Relaxed structures from a DFT study of these cases:
- bis(diethylamino)silane adsorbed on bare Ru(0001)
- the reaction SiH2(NEt2)2 → SiH(NEt2)2* + H* (SiH2(NEt2)2 = bis(diethylamino)silane) on bare Ru(0001)
- the reaction SiH2(NEt2)2 → C8H21N2Si* + H* (by C-H scission; SiH2(NEt2)2 = bis(diethylamino)silane) on bare Ru(0001)

They can include metastable forms and reference structures, such as a clean host or a free molecule. Learned potentials proposed many of the starting structures, and made any amorphous part.

A slab (C8H22N2Ru100Si), relaxed in r2SCAN+rVV10 with the first 50 atoms held:
133
Lattice="13.485 0 0 -6.7425 11.6784 0 0 0 30" pbc="T T F"
Ru 0 1.557 6
Ru 2.697 1.557 6
Ru 5.394 1.557 6
Ru 8.091 1.557 6
Ru 10.788 1.557 6
Ru -1.348 3.893 6
Ru 1.348 3.893 6
Ru 4.045 3.893 6
Ru 6.742 3.893 6
Ru 9.44 3.893 6
Ru -2.697 6.228 6
Ru 0 6.228 6
Ru 2.697 6.228 6
Ru 5.394 6.228 6
Ru 8.091 6.228 6
Ru -4.045 8.564 6
Ru -1.348 8.564 6
Ru 1.348 8.564 6
Ru 4.045 8.564 6
Ru 6.742 8.564 6
Ru -5.394 10.9 6
Ru -2.697 10.9 6
Ru 0 10.9 6
Ru 2.697 10.9 6
Ru 5.394 10.9 6
Ru 1.348 0.779 8.126
Ru 4.045 0.779 8.126
Ru 6.742 0.779 8.126
Ru 9.44 0.779 8.126
Ru 12.136 0.779 8.126
Ru 0 3.114 8.126
Ru 2.697 3.114 8.126
Ru 5.394 3.114 8.126
Ru 8.091 3.114 8.126
Ru 10.788 3.114 8.126
Ru -1.348 5.45 8.126
Ru 1.348 5.45 8.126
Ru 4.045 5.45 8.126
Ru 6.742 5.45 8.126
Ru 9.44 5.45 8.126
Ru -2.697 7.786 8.126
Ru 0 7.786 8.126
Ru 2.697 7.786 8.126
Ru 5.394 7.786 8.126
Ru 8.091 7.786 8.126
Ru -4.045 10.121 8.126
Ru -1.348 10.121 8.126
Ru 1.348 10.121 8.126
Ru 4.045 10.121 8.126
Ru 6.742 10.121 8.126
Ru 0 1.569 10.222
Ru 2.71 1.567 10.225
Ru 10.773 1.565 10.225
Ru -2.698 6.23 10.249
Ru -5.403 10.894 10.248
Ru -2.7 10.901 10.25
Ru 5.396 1.554 10.259
Ru 8.088 1.554 10.259
Ru -1.344 3.881 10.256
Ru 1.346 3.884 10.256
Ru 4.044 3.896 10.257
Ru 6.741 3.893 10.251
Ru 9.441 3.898 10.258
Ru 0 6.232 10.251
Ru 2.696 6.229 10.25
Ru 5.392 6.229 10.256
Ru 8.091 6.225 10.259
Ru -4.043 8.563 10.256
Ru -1.345 8.559 10.252
Ru 1.343 8.56 10.251
Ru 4.045 8.561 10.256
Ru 6.74 8.561 10.259
Ru 0.001 10.898 10.25
Ru 2.7 10.9 10.251
Ru 5.402 10.895 10.251
Ru 4.073 0.785 12.294
Ru 6.74 0.772 12.304
Ru 9.405 0.786 12.296
Ru 2.712 3.134 12.302
Ru 5.395 3.115 12.303
Ru 8.087 3.115 12.303
Ru 10.77 3.138 12.299
Ru 0 3.155 12.309
Ru -1.348 5.439 12.301
Ru 1.344 5.442 12.3
Ru 6.738 5.441 12.302
Ru 9.448 5.447 12.302
Ru 4.04 5.454 12.305
Ru -2.686 7.78 12.302
Ru -0.001 7.783 12.306
Ru 2.689 7.779 12.303
Ru 5.374 7.756 12.298
Ru 8.099 7.761 12.306
Ru -4.006 10.097 12.288
Ru -1.351 10.12 12.302
Ru 1.348 10.119 12.301
Ru 4.01 10.093 12.291
Ru 1.411 0.774 12.361
Ru 12.066 0.78 12.373
Ru 6.743 10.09 12.375
H 1.798 0.617 13.976
H 11.644 0.62 13.978
Si -0.021 0.512 14.231
H 7.782 7.861 14.529
N 6.749 10.395 14.622
H -4.65 10.233 14.734
H 4.657 10.275 14.711
H 2.119 3.164 15.144
H 5.481 8.773 15.066
H 11.589 2.336 15.208
C -5.52 9.888 15.31
C 5.515 9.853 15.251
H -0.663 3.537 15.508
C 8.029 8.384 15.471
N -0.03 1.517 15.626
C -1.037 2.559 15.846
H -4.447 8.085 15.754
H 1.886 0.862 16.117
C 1.909 2.998 16.207
H 7.329 8.005 16.217
H -5.443 10.358 16.299
C 1.202 1.664 16.406
H 1.311 3.839 16.562
H 2.858 3.006 16.746
C 5.365 10.153 16.735
H 5.45 11.224 16.924
H 4.381 9.817 17.067
C -1.499 2.661 17.292
H 6.112 9.637 17.34
H 11.188 3.403 17.366
H 0.986 1.507 17.471
H 11.597 1.706 17.651
H -0.695 2.975 17.959

A slab (C8H22N2Ru100Si), relaxed in r2SCAN+rVV10 with the first 50 atoms held:
133
Lattice="13.485 0 0 -6.7425 11.6784 0 0 0 30" pbc="T T F"
Ru 0 1.557 6
Ru 2.697 1.557 6
Ru 5.394 1.557 6
Ru 8.091 1.557 6
Ru 10.788 1.557 6
Ru -1.348 3.893 6
Ru 1.348 3.893 6
Ru 4.045 3.893 6
Ru 6.742 3.893 6
Ru 9.44 3.893 6
Ru -2.697 6.228 6
Ru 0 6.228 6
Ru 2.697 6.228 6
Ru 5.394 6.228 6
Ru 8.091 6.228 6
Ru -4.045 8.564 6
Ru -1.348 8.564 6
Ru 1.348 8.564 6
Ru 4.045 8.564 6
Ru 6.742 8.564 6
Ru -5.394 10.9 6
Ru -2.697 10.9 6
Ru 0 10.9 6
Ru 2.697 10.9 6
Ru 5.394 10.9 6
Ru 1.348 0.779 8.126
Ru 4.045 0.779 8.126
Ru 6.742 0.779 8.126
Ru 9.44 0.779 8.126
Ru 12.136 0.779 8.126
Ru 0 3.114 8.126
Ru 2.697 3.114 8.126
Ru 5.394 3.114 8.126
Ru 8.091 3.114 8.126
Ru 10.788 3.114 8.126
Ru -1.348 5.45 8.126
Ru 1.348 5.45 8.126
Ru 4.045 5.45 8.126
Ru 6.742 5.45 8.126
Ru 9.44 5.45 8.126
Ru -2.697 7.786 8.126
Ru 0 7.786 8.126
Ru 2.697 7.786 8.126
Ru 5.394 7.786 8.126
Ru 8.091 7.786 8.126
Ru -4.045 10.121 8.126
Ru -1.348 10.121 8.126
Ru 1.348 10.121 8.126
Ru 4.045 10.121 8.126
Ru 6.742 10.121 8.126
Ru 5.393 1.547 10.23
Ru -0.003 1.557 10.249
Ru 8.091 1.559 10.247
Ru 4.037 3.889 10.237
Ru 6.746 3.904 10.245
Ru 2.689 6.235 10.233
Ru 5.407 6.229 10.244
Ru 4.046 8.562 10.244
Ru 5.395 10.904 10.25
Ru 2.702 1.567 10.259
Ru 10.79 1.556 10.252
Ru -1.349 3.892 10.256
Ru 1.359 3.891 10.258
Ru 9.443 3.891 10.258
Ru -2.7 6.229 10.253
Ru -0.004 6.229 10.258
Ru 8.091 6.228 10.258
Ru -4.045 8.564 10.252
Ru -1.348 8.563 10.252
Ru 1.349 8.567 10.258
Ru 6.742 8.571 10.258
Ru -5.396 10.897 10.257
Ru -2.7 10.897 10.257
Ru 0.003 10.9 10.258
Ru 2.698 10.903 10.252
Ru 4.05 0.727 12.291
Ru 6.752 0.748 12.294
Ru 1.339 0.764 12.304
Ru 9.44 0.778 12.302
Ru 12.13 0.78 12.304
Ru -0.026 3.118 12.293
Ru 8.122 3.116 12.306
Ru 10.798 3.114 12.305
Ru -1.354 5.448 12.301
Ru 1.306 5.474 12.293
Ru 6.772 5.475 12.31
Ru 9.444 5.455 12.301
Ru -2.7 7.785 12.303
Ru -0.002 7.789 12.305
Ru 2.679 7.814 12.297
Ru 5.41 7.818 12.296
Ru 8.091 7.789 12.305
Ru -4.046 10.115 12.3
Ru -1.348 10.122 12.305
Ru 1.349 10.123 12.303
Ru 4.047 10.121 12.302
Ru 6.74 10.123 12.304
Ru 2.67 3.101 12.381
Ru 5.444 3.062 12.358
Ru 4.035 5.532 12.37
H 5.488 2.654 13.978
H 3.728 5.805 13.987
Si 4.507 4.168 14.214
H 1.302 1.085 14.572
N 2.951 3.282 14.621
H 7.72 3.126 14.743
H 1.8 5.034 14.677
H 3.858 1.398 14.772
H 0.917 3.578 15.078
C 1.871 4.092 15.24
H 7.13 6.83 15.174
C 3.127 1.99 15.339
C 1.859 1.182 15.52
H 8.232 4.554 15.644
N 5.457 4.664 15.566
H 4.66 6.587 15.588
C 7.737 3.589 15.74
H 2.11 0.174 15.852
H 1.169 1.624 16.24
C 5.388 6 16.155
C 6.708 6.757 16.182
H 3.577 2.185 16.321
H 5.856 2.721 16.271
C 6.317 3.714 16.282
H 8.34 2.941 16.382
H 6.543 7.77 16.555
C 2.067 4.412 16.714
H 7.443 6.277 16.83
H 3.021 4.909 16.889
H 1.269 5.083 17.038
H 4.999 5.925 17.182
H 2.025 3.52 17.34
H 6.347 4.018 17.336

A slab (C8H22N2Ru100Si), relaxed in r2SCAN+rVV10 with the first 50 atoms held:
133
Lattice="13.485 0 0 -6.7425 11.6784 0 0 0 30" pbc="T T F"
Ru 0 1.557 6
Ru 2.697 1.557 6
Ru 5.394 1.557 6
Ru 8.091 1.557 6
Ru 10.788 1.557 6
Ru -1.348 3.893 6
Ru 1.348 3.893 6
Ru 4.045 3.893 6
Ru 6.742 3.893 6
Ru 9.44 3.893 6
Ru -2.697 6.228 6
Ru 0 6.228 6
Ru 2.697 6.228 6
Ru 5.394 6.228 6
Ru 8.091 6.228 6
Ru -4.045 8.564 6
Ru -1.348 8.564 6
Ru 1.348 8.564 6
Ru 4.045 8.564 6
Ru 6.742 8.564 6
Ru -5.394 10.9 6
Ru -2.697 10.9 6
Ru 0 10.9 6
Ru 2.697 10.9 6
Ru 5.394 10.9 6
Ru 1.348 0.779 8.126
Ru 4.045 0.779 8.126
Ru 6.742 0.779 8.126
Ru 9.44 0.779 8.126
Ru 12.136 0.779 8.126
Ru 0 3.114 8.126
Ru 2.697 3.114 8.126
Ru 5.394 3.114 8.126
Ru 8.091 3.114 8.126
Ru 10.788 3.114 8.126
Ru -1.348 5.45 8.126
Ru 1.348 5.45 8.126
Ru 4.045 5.45 8.126
Ru 6.742 5.45 8.126
Ru 9.44 5.45 8.126
Ru -2.697 7.786 8.126
Ru 0 7.786 8.126
Ru 2.697 7.786 8.126
Ru 5.394 7.786 8.126
Ru 8.091 7.786 8.126
Ru -4.045 10.121 8.126
Ru -1.348 10.121 8.126
Ru 1.348 10.121 8.126
Ru 4.045 10.121 8.126
Ru 6.742 10.121 8.126
Ru 2.696 1.559 10.249
Ru 10.79 1.561 10.247
Ru 0.002 6.228 10.248
Ru 8.089 6.229 10.249
Ru -1.35 8.564 10.25
Ru 0 10.902 10.249
Ru 0 1.554 10.254
Ru 5.397 1.555 10.254
Ru 8.086 1.556 10.254
Ru -1.354 3.893 10.261
Ru 1.349 3.894 10.256
Ru 4.045 3.89 10.257
Ru 6.74 3.895 10.258
Ru 9.442 3.891 10.251
Ru -2.696 6.231 10.258
Ru 2.694 6.228 10.253
Ru 5.396 6.228 10.252
Ru -4.046 8.564 10.252
Ru 1.346 8.567 10.256
Ru 4.045 8.566 10.254
Ru 6.743 8.564 10.25
Ru -5.393 10.901 10.253
Ru -2.699 10.899 10.251
Ru 2.698 10.895 10.253
Ru 5.392 10.9 10.251
Ru 1.354 0.765 12.299
Ru 4.044 0.779 12.305
Ru 6.718 0.773 12.3
Ru 9.447 0.771 12.315
Ru 12.142 0.764 12.294
Ru -0.004 3.11 12.325
Ru 2.708 3.115 12.305
Ru 5.382 3.116 12.303
Ru 8.088 3.131 12.318
Ru 10.793 3.125 12.293
Ru -1.36 5.462 12.308
Ru 1.362 5.46 12.297
Ru 4.047 5.452 12.305
Ru 6.737 5.458 12.302
Ru 9.44 5.461 12.301
Ru -2.701 7.793 12.302
Ru 0.001 7.797 12.299
Ru 2.695 7.785 12.304
Ru 5.393 7.786 12.303
Ru 8.091 7.787 12.304
Ru -4.046 10.123 12.304
Ru -1.35 10.122 12.303
Ru 1.343 10.104 12.299
Ru 4.052 10.111 12.3
Ru 6.741 10.123 12.305
H 9.38 0.893 14.286
H 8.457 3.093 14.395
H -0.228 3.225 14.397
H -1.476 5.71 14.859
H 0.268 5.426 15.005
H 7.087 0.842 15.199
H -0.571 1.697 15.215
H 1.821 2.145 15.263
H 1.092 10.933 15.333
C 9.256 0.855 15.426
C -0.24 2.721 15.42
H 9.868 4.87 15.419
C 8.55 3.162 15.526
H 8.15 5.263 15.472
C -0.633 5.693 15.566
C 7.88 0.281 15.704
H 10.038 0.17 15.754
N 9.515 2.17 15.938
C 1.185 2.717 15.944
H 7.547 2.915 15.89
C 8.911 4.588 15.87
H -0.494 6.712 15.935
H 1.601 3.723 16.01
N -1.212 3.367 16.262
C -0.903 4.726 16.707
H 7.676 0.279 16.778
H 1.224 2.255 16.934
Si 10.938 2.483 16.894
H 8.968 4.739 16.949
H 11.401 1.11 17.2
H -1.751 5.082 17.297
H -0.037 4.717 17.383
H 10.529 3.248 18.095

A slab (C8H22N2Ru100Si), relaxed in r2SCAN+rVV10 with the first 50 atoms held:
133
Lattice="13.485 0 0 -6.7425 11.6784 0 0 0 30" pbc="T T F"
Ru 0 1.557 6
Ru 2.697 1.557 6
Ru 5.394 1.557 6
Ru 8.091 1.557 6
Ru 10.788 1.557 6
Ru -1.348 3.893 6
Ru 1.348 3.893 6
Ru 4.045 3.893 6
Ru 6.742 3.893 6
Ru 9.44 3.893 6
Ru -2.697 6.228 6
Ru 0 6.228 6
Ru 2.697 6.228 6
Ru 5.394 6.228 6
Ru 8.091 6.228 6
Ru -4.045 8.564 6
Ru -1.348 8.564 6
Ru 1.348 8.564 6
Ru 4.045 8.564 6
Ru 6.742 8.564 6
Ru -5.394 10.9 6
Ru -2.697 10.9 6
Ru 0 10.9 6
Ru 2.697 10.9 6
Ru 5.394 10.9 6
Ru 1.348 0.779 8.126
Ru 4.045 0.779 8.126
Ru 6.742 0.779 8.126
Ru 9.44 0.779 8.126
Ru 12.136 0.779 8.126
Ru 0 3.114 8.126
Ru 2.697 3.114 8.126
Ru 5.394 3.114 8.126
Ru 8.091 3.114 8.126
Ru 10.788 3.114 8.126
Ru -1.348 5.45 8.126
Ru 1.348 5.45 8.126
Ru 4.045 5.45 8.126
Ru 6.742 5.45 8.126
Ru 9.44 5.45 8.126
Ru -2.697 7.786 8.126
Ru 0 7.786 8.126
Ru 2.697 7.786 8.126
Ru 5.394 7.786 8.126
Ru 8.091 7.786 8.126
Ru -4.045 10.121 8.126
Ru -1.348 10.121 8.126
Ru 1.348 10.121 8.126
Ru 4.045 10.121 8.126
Ru 6.742 10.121 8.126
Ru 8.091 1.554 10.247
Ru 1.345 3.889 10.25
Ru 0.002 6.23 10.248
Ru 5.393 6.23 10.25
Ru 4.045 8.565 10.25
Ru -0.001 1.561 10.254
Ru 2.698 1.556 10.252
Ru 5.393 1.558 10.251
Ru 10.787 1.559 10.26
Ru -1.348 3.892 10.265
Ru 4.047 3.893 10.251
Ru 6.74 3.891 10.255
Ru 9.438 3.896 10.251
Ru -2.7 6.227 10.252
Ru 2.7 6.228 10.253
Ru 8.094 6.228 10.252
Ru -4.046 8.567 10.257
Ru -1.351 8.563 10.252
Ru 1.346 8.564 10.257
Ru 6.741 8.564 10.253
Ru -5.393 10.898 10.252
Ru -2.697 10.9 10.251
Ru -0.003 10.901 10.252
Ru 2.698 10.902 10.254
Ru 5.394 10.902 10.255
Ru 1.351 0.779 12.303
Ru 4.045 0.778 12.305
Ru 6.739 0.775 12.303
Ru 9.434 0.763 12.299
Ru 12.139 0.768 12.306
Ru 0.018 3.1 12.3
Ru 2.696 3.112 12.303
Ru 5.391 3.114 12.304
Ru 8.071 3.114 12.298
Ru 10.778 3.109 12.322
Ru 1.379 5.447 12.294
Ru 4.048 5.448 12.303
Ru -1.327 5.452 12.323
Ru 6.746 5.453 12.303
Ru 9.411 5.455 12.293
Ru -2.716 7.795 12.314
Ru 0.026 7.806 12.294
Ru 2.699 7.789 12.302
Ru 5.393 7.785 12.303
Ru 8.078 7.788 12.302
Ru -4.05 10.129 12.304
Ru -1.346 10.127 12.305
Ru 1.348 10.127 12.305
Ru 4.043 10.12 12.304
Ru 6.744 10.123 12.304
H -1.032 5.521 14.297
H 10.673 3.133 14.46
H -2.838 7.423 14.537
H -0.354 7.135 14.706
H 8.284 2.5 14.9
H 1.303 5.375 15.016
H 11.838 1.262 15.139
H 9.714 4.449 15.143
C -0.674 6.192 15.175
H -0.254 2.324 15.351
C 10.141 3.473 15.406
H -1.089 9.047 15.427
H -2.73 9.674 15.525
C -2.632 7.527 15.64
C 9.028 2.485 15.705
H 9.399 1.46 15.78
C 0.528 5.5 15.781
C -0.965 1.685 15.884
C -2.057 8.906 15.915
N -1.774 6.428 16.049
H -3.609 7.42 16.119
H 0.283 4.508 16.164
H -0.412 0.854 16.325
N 11.102 3.655 16.462
H 8.526 2.749 16.638
H 0.939 6.105 16.591
C 11.775 2.459 16.964
H -1.931 9.058 16.989
Si -2.261 5.207 17.186
H 11.056 1.792 17.457
H -1.008 2.78 17.737
H 9.929 5.728 17.694
H -1.282 5.044 18.285

A slab (C8H22N2Ru100Si), relaxed in r2SCAN+rVV10 with the first 50 atoms held:
133
Lattice="13.485 0 0 -6.7425 11.6784 0 0 0 30" pbc="T T F"
Ru 0 1.557 6
Ru 2.697 1.557 6
Ru 5.394 1.557 6
Ru 8.091 1.557 6
Ru 10.788 1.557 6
Ru -1.348 3.893 6
Ru 1.348 3.893 6
Ru 4.045 3.893 6
Ru 6.742 3.893 6
Ru 9.44 3.893 6
Ru -2.697 6.228 6
Ru 0 6.228 6
Ru 2.697 6.228 6
Ru 5.394 6.228 6
Ru 8.091 6.228 6
Ru -4.045 8.564 6
Ru -1.348 8.564 6
Ru 1.348 8.564 6
Ru 4.045 8.564 6
Ru 6.742 8.564 6
Ru -5.394 10.9 6
Ru -2.697 10.9 6
Ru 0 10.9 6
Ru 2.697 10.9 6
Ru 5.394 10.9 6
Ru 1.348 0.779 8.126
Ru 4.045 0.779 8.126
Ru 6.742 0.779 8.126
Ru 9.44 0.779 8.126
Ru 12.136 0.779 8.126
Ru 0 3.114 8.126
Ru 2.697 3.114 8.126
Ru 5.394 3.114 8.126
Ru 8.091 3.114 8.126
Ru 10.788 3.114 8.126
Ru -1.348 5.45 8.126
Ru 1.348 5.45 8.126
Ru 4.045 5.45 8.126
Ru 6.742 5.45 8.126
Ru 9.44 5.45 8.126
Ru -2.697 7.786 8.126
Ru 0 7.786 8.126
Ru 2.697 7.786 8.126
Ru 5.394 7.786 8.126
Ru 8.091 7.786 8.126
Ru -4.045 10.121 8.126
Ru -1.348 10.121 8.126
Ru 1.348 10.121 8.126
Ru 4.045 10.121 8.126
Ru 6.742 10.121 8.126
Ru 0.007 1.564 10.243
Ru 10.784 1.564 10.249
Ru -1.354 3.892 10.242
Ru 1.355 3.896 10.232
Ru -2.701 6.232 10.244
Ru 2.703 6.235 10.246
Ru -2.697 10.897 10.247
Ru -0.003 10.899 10.248
Ru 2.7 10.902 10.245
Ru 5.394 10.895 10.239
Ru 2.69 1.558 10.262
Ru 5.398 1.557 10.258
Ru 8.086 1.553 10.258
Ru 4.049 3.894 10.253
Ru 6.741 3.892 10.251
Ru 9.431 3.898 10.251
Ru -0.003 6.228 10.251
Ru 5.393 6.228 10.252
Ru 8.093 6.227 10.252
Ru -4.046 8.564 10.255
Ru -1.349 8.568 10.25
Ru 1.348 8.564 10.25
Ru 4.041 8.563 10.261
Ru 6.742 8.56 10.259
Ru -5.398 10.91 10.255
Ru 4.068 0.777 12.303
Ru 6.748 0.777 12.303
Ru 9.406 0.774 12.296
Ru 2.726 3.134 12.294
Ru 5.396 3.121 12.298
Ru 8.079 3.116 12.3
Ru 10.745 3.13 12.305
Ru 4.042 5.446 12.304
Ru 6.742 5.449 12.303
Ru -1.365 5.479 12.315
Ru 1.365 5.471 12.313
Ru 9.437 5.454 12.299
Ru -2.697 7.787 12.303
Ru -0.003 7.795 12.3
Ru 2.69 7.784 12.303
Ru 5.391 7.782 12.305
Ru 8.093 7.782 12.3
Ru -4.036 10.09 12.29
Ru -1.345 10.113 12.299
Ru 1.348 10.122 12.3
Ru 4.03 10.094 12.3
Ru 6.744 10.072 12.292
Ru 12.084 0.728 12.386
Ru 1.377 0.762 12.381
Ru 0.013 3.161 12.364
H 0.001 4.658 13.397
H 11.958 0.362 14.002
Si -0.338 1.768 14.226
H 3.842 0.369 14.441
H 10.785 3.113 14.428
N 1.163 0.846 14.66
H 2.384 2.541 14.721
H 6.949 10.662 14.676
H -4.832 10.602 15.071
H 9.987 0.904 15.3
C 2.264 1.614 15.301
C -5.75 11.173 15.251
C 3.584 0.881 15.389
C 10.97 2.818 15.491
H 4.387 1.584 15.615
N -1.15 2.333 15.649
H 8.912 2.231 15.762
C 9.912 1.813 15.903
H 0.885 4.241 15.945
H 10.851 3.761 16.036
H 3.583 0.096 16.147
H 1.97 1.921 16.31
H -0.669 4.952 16.354
C 0.089 4.241 16.691
C -6.127 11.144 16.722
C -0.502 2.846 16.857
H 6.402 11.641 16.891
H 10.032 1.536 16.953
H 7.262 10.105 17.04
H 0.269 2.144 17.176
H -5.369 11.614 17.353
H 0.499 4.602 17.637
H -1.248 2.846 17.66

A slab (C8H22N2Ru100Si), relaxed in r2SCAN+rVV10 with the first 50 atoms held:
133
Lattice="13.485 0 0 -6.7425 11.6784 0 0 0 30" pbc="T T F"
Ru 0 1.557 6
Ru 2.697 1.557 6
Ru 5.394 1.557 6
Ru 8.091 1.557 6
Ru 10.788 1.557 6
Ru -1.348 3.893 6
Ru 1.348 3.893 6
Ru 4.045 3.893 6
Ru 6.742 3.893 6
Ru 9.44 3.893 6
Ru -2.697 6.228 6
Ru 0 6.228 6
Ru 2.697 6.228 6
Ru 5.394 6.228 6
Ru 8.091 6.228 6
Ru -4.045 8.564 6
Ru -1.348 8.564 6
Ru 1.348 8.564 6
Ru 4.045 8.564 6
Ru 6.742 8.564 6
Ru -5.394 10.9 6
Ru -2.697 10.9 6
Ru 0 10.9 6
Ru 2.697 10.9 6
Ru 5.394 10.9 6
Ru 1.348 0.779 8.126
Ru 4.045 0.779 8.126
Ru 6.742 0.779 8.126
Ru 9.44 0.779 8.126
Ru 12.136 0.779 8.126
Ru 0 3.114 8.126
Ru 2.697 3.114 8.126
Ru 5.394 3.114 8.126
Ru 8.091 3.114 8.126
Ru 10.788 3.114 8.126
Ru -1.348 5.45 8.126
Ru 1.348 5.45 8.126
Ru 4.045 5.45 8.126
Ru 6.742 5.45 8.126
Ru 9.44 5.45 8.126
Ru -2.697 7.786 8.126
Ru 0 7.786 8.126
Ru 2.697 7.786 8.126
Ru 5.394 7.786 8.126
Ru 8.091 7.786 8.126
Ru -4.045 10.121 8.126
Ru -1.348 10.121 8.126
Ru 1.348 10.121 8.126
Ru 4.045 10.121 8.126
Ru 6.742 10.121 8.126
Ru 1.346 3.895 10.249
Ru 9.439 3.894 10.25
Ru 2.695 6.225 10.248
Ru -4.05 8.553 10.243
Ru -1.35 8.565 10.244
Ru 4.046 8.565 10.248
Ru 6.747 8.56 10.238
Ru -5.401 10.903 10.242
Ru -2.69 10.906 10.239
Ru 2.69 10.902 10.245
Ru 5.383 10.903 10.23
Ru 2.69 1.547 10.26
Ru 0.004 1.551 10.258
Ru 5.395 1.561 10.258
Ru 8.092 1.558 10.253
Ru 10.785 1.561 10.255
Ru -1.347 3.894 10.257
Ru 4.049 3.898 10.258
Ru 6.744 3.893 10.253
Ru -2.692 6.227 10.258
Ru 0.002 6.227 10.252
Ru 5.39 6.221 10.251
Ru 8.092 6.225 10.255
Ru 1.348 8.564 10.251
Ru 0.003 10.897 10.259
Ru 4.094 0.798 12.291
Ru 6.746 0.778 12.305
Ru 9.443 0.781 12.303
Ru 12.106 0.8 12.295
Ru -0.02 3.135 12.293
Ru 2.708 3.135 12.306
Ru 5.407 3.119 12.298
Ru 8.092 3.116 12.303
Ru 10.789 3.115 12.301
Ru -1.345 5.447 12.306
Ru 1.343 5.459 12.3
Ru 4.047 5.46 12.3
Ru 6.744 5.456 12.303
Ru 9.44 5.451 12.303
Ru 8.101 7.745 12.299
Ru -2.683 7.762 12.299
Ru -0.001 7.787 12.301
Ru 2.689 7.779 12.302
Ru 5.382 7.757 12.313
Ru -1.318 10.122 12.298
Ru 1.354 10.119 12.302
Ru 4.011 10.124 12.312
Ru 1.342 0.804 12.38
Ru -3.979 10.1 12.364
Ru 6.71 10.111 12.361
H 5.41 9.401 13.382
H -3.672 10.236 14.016
Si -5.438 10.438 14.239
H 2.333 3.08 14.399
N 1.408 0.551 14.631
H 3.497 0.716 14.676
H 12.813 0.564 14.837
H 6.552 8.044 14.911
H 0.075 2.137 15.04
C 0.185 1.076 15.297
C 2.64 1.092 15.255
C 2.693 2.603 15.335
H -3.069 8.261 15.369
H 3.715 2.941 15.509
N 7.919 9.469 15.653
C 6.843 8.499 15.868
H 5.194 9.896 15.912
H 2.048 3.011 16.114
H 2.751 0.682 16.267
H -4.097 7.239 16.374
C -3.543 8.178 16.351
H 7.236 7.679 16.476
C 5.613 9.099 16.532
H -3.862 10.291 16.545
C -4.455 9.374 16.602
H 4.841 8.337 16.663
C 0.145 0.882 16.806
H -2.756 8.127 17.107
H -6.404 11.52 17.069
H 12.637 1.149 17.17
H 0.867 1.514 17.324
H 5.853 9.516 17.513
H -4.86 9.337 17.623

A slab (C8H22N2Ru100Si), relaxed in r2SCAN+rVV10 with the first 50 atoms held:
133
Lattice="13.485 0 0 -6.7425 11.6784 0 0 0 30" pbc="T T F"
Ru 0 1.557 6
Ru 2.697 1.557 6
Ru 5.394 1.557 6
Ru 8.091 1.557 6
Ru 10.788 1.557 6
Ru -1.348 3.893 6
Ru 1.348 3.893 6
Ru 4.045 3.893 6
Ru 6.742 3.893 6
Ru 9.44 3.893 6
Ru -2.697 6.228 6
Ru 0 6.228 6
Ru 2.697 6.228 6
Ru 5.394 6.228 6
Ru 8.091 6.228 6
Ru -4.045 8.564 6
Ru -1.348 8.564 6
Ru 1.348 8.564 6
Ru 4.045 8.564 6
Ru 6.742 8.564 6
Ru -5.394 10.9 6
Ru -2.697 10.9 6
Ru 0 10.9 6
Ru 2.697 10.9 6
Ru 5.394 10.9 6
Ru 1.348 0.779 8.126
Ru 4.045 0.779 8.126
Ru 6.742 0.779 8.126
Ru 9.44 0.779 8.126
Ru 12.136 0.779 8.126
Ru 0 3.114 8.126
Ru 2.697 3.114 8.126
Ru 5.394 3.114 8.126
Ru 8.091 3.114 8.126
Ru 10.788 3.114 8.126
Ru -1.348 5.45 8.126
Ru 1.348 5.45 8.126
Ru 4.045 5.45 8.126
Ru 6.742 5.45 8.126
Ru 9.44 5.45 8.126
Ru -2.697 7.786 8.126
Ru 0 7.786 8.126
Ru 2.697 7.786 8.126
Ru 5.394 7.786 8.126
Ru 8.091 7.786 8.126
Ru -4.045 10.121 8.126
Ru -1.348 10.121 8.126
Ru 1.348 10.121 8.126
Ru 4.045 10.121 8.126
Ru 6.742 10.121 8.126
Ru -0.009 1.561 10.245
Ru 2.704 1.561 10.243
Ru 10.779 1.566 10.213
Ru 1.349 8.559 10.244
Ru -5.396 10.889 10.245
Ru -2.698 10.9 10.244
Ru 5.401 10.895 10.228
Ru 5.392 1.555 10.251
Ru 8.086 1.557 10.258
Ru -1.346 3.89 10.261
Ru 1.344 3.884 10.26
Ru 4.046 3.895 10.258
Ru 6.743 3.894 10.252
Ru 9.435 3.899 10.255
Ru -2.695 6.228 10.258
Ru -0.002 6.231 10.252
Ru 2.7 6.235 10.258
Ru 5.394 6.228 10.252
Ru 8.092 6.232 10.25
Ru -4.043 8.564 10.258
Ru -1.344 8.563 10.252
Ru 4.042 8.559 10.254
Ru 6.744 8.559 10.255
Ru 0.003 10.899 10.257
Ru 2.696 10.901 10.252
Ru 4.074 0.774 12.298
Ru 6.731 0.79 12.325
Ru 9.452 0.786 12.319
Ru 12.087 0.765 12.297
Ru 2.744 3.131 12.291
Ru 5.399 3.118 12.304
Ru 8.091 3.126 12.304
Ru 10.755 3.126 12.292
Ru -1.367 5.473 12.296
Ru 1.36 5.471 12.305
Ru 4.058 5.453 12.301
Ru 6.742 5.451 12.301
Ru 9.44 5.451 12.302
Ru -2.693 7.783 12.305
Ru -0.008 7.794 12.302
Ru 2.706 7.795 12.303
Ru 5.393 7.787 12.301
Ru 8.091 7.788 12.305
Ru -4.029 10.1 12.299
Ru -1.359 10.117 12.302
Ru 1.352 10.102 12.323
Ru 4.059 10.113 12.3
Ru 6.742 10.089 12.296
Ru 1.403 0.754 12.369
Ru -0.005 3.137 12.38
H 8.107 0.004 13.38
H 1.624 0.839 14.047
Si -0.125 1.081 14.219
H 1.054 5.371 14.443
N 0.031 2.865 14.63
H 2.123 2.973 14.678
H 4.929 10.515 14.747
H 11.436 2.954 14.82
H -1.244 4.495 15.051
C -1.177 3.427 15.293
C 1.277 3.36 15.266
C 1.372 4.867 15.379
H -4.665 10.449 15.425
N 13.124 0.093 15.605
H 2.4 5.168 15.581
C 5.225 10.884 15.743
H 10.43 0.717 15.797
H 0.724 5.278 16.155
H 1.377 2.923 16.268
H 7.689 9.453 16.34
H 5.531 9.997 16.306
C -5.194 10.363 16.378
C 4.022 11.544 16.395
H 3.192 10.836 16.462
H 1.319 0.805 16.624
C -6.061 11.595 16.617
C -1.238 3.213 16.799
H -1.105 2.161 17.047
H 11.267 3.528 17.16
H -4.455 10.248 17.174
H -0.486 3.797 17.332
H 10.997 0.219 17.403
H -6.528 11.547 17.609
